Relaxed surfaces of C3Ta4Au2 (P-3m1)

Miller indices refer to the conventional cell with roughly a = 3.1 Å, c = 14.3 Å. A slab's termination, or an adsorbate's site, needn't be the most stable one. Unless it was free, the lattice is the bulk crystal's, which may come from another functional.

A (0001) slab with F added as an adsorbate (Au8C12FTa16), relaxed in r2SCAN with the first 20 atoms held:
37
Lattice="6.2888 0 0 -3.1444 5.4463 0 0 0 26.8533" pbc="T T F"
Au 1.572 0.908 6.215
Au 4.717 0.908 6.215
Au 0 3.631 6.215
Au 3.144 3.631 6.215
Ta 0 0 8.386
Ta 3.144 0 8.386
Ta -1.572 2.723 8.386
Ta 1.572 2.723 8.386
C 0 1.815 9.566
C 3.144 1.815 9.566
C -1.572 4.539 9.566
C 1.572 4.539 9.566
Ta 1.572 0.908 10.848
Ta 4.717 0.908 10.848
Ta 0 3.631 10.848
Ta 3.144 3.631 10.848
C 0 0 12.177
C 3.144 0 12.177
C -1.572 2.723 12.177
C 1.572 2.723 12.177
Ta 0 1.813 13.501
Ta 3.144 1.815 13.503
Ta -1.575 4.54 13.501
Ta 1.575 4.54 13.501
C 1.571 0.907 14.774
C 4.718 0.907 14.774
C 0 3.631 14.812
C 3.144 3.632 14.774
Ta 0 0 15.925
Ta 3.144 0.013 15.973
Ta 1.584 2.716 15.973
Ta 4.705 2.716 15.973
Au 0 1.804 18.096
Au 3.144 1.815 18.146
Au -1.582 4.544 18.096
Au 1.582 4.544 18.096
F 0 0 19.707

A (0001) slab with F added as an adsorbate (Au8C12FTa16), relaxed in r2SCAN with the first 20 atoms held:
37
Lattice="6.2888 0 0 -3.1444 5.4463 0 0 0 26.8533" pbc="T T F"
Au 1.572 0.908 6.215
Au 4.717 0.908 6.215
Au 0 3.631 6.215
Au 3.144 3.631 6.215
Ta 0 0 8.386
Ta 3.144 0 8.386
Ta -1.572 2.723 8.386
Ta 1.572 2.723 8.386
C 0 1.815 9.566
C 3.144 1.815 9.566
C -1.572 4.539 9.566
C 1.572 4.539 9.566
Ta 1.572 0.908 10.848
Ta 4.717 0.908 10.848
Ta 0 3.631 10.848
Ta 3.144 3.631 10.848
C 0 0 12.177
C 3.144 0 12.177
C -1.572 2.723 12.177
C 1.572 2.723 12.177
Ta -0.004 1.817 13.507
Ta 3.148 1.818 13.507
Ta -1.572 4.534 13.507
Ta 1.573 4.538 13.484
C 1.572 0.908 14.776
C 4.717 0.9 14.786
C 0.007 3.634 14.786
C 3.138 3.634 14.785
Ta 0.004 0.001 15.946
Ta 3.141 0.002 15.946
Ta 1.573 2.719 15.946
Ta 4.715 2.724 16.013
Au -0.028 1.832 18.114
Au 3.176 1.832 18.117
Au -1.571 4.503 18.117
Au 1.572 4.539 18.093
F 1.572 0.908 19.62
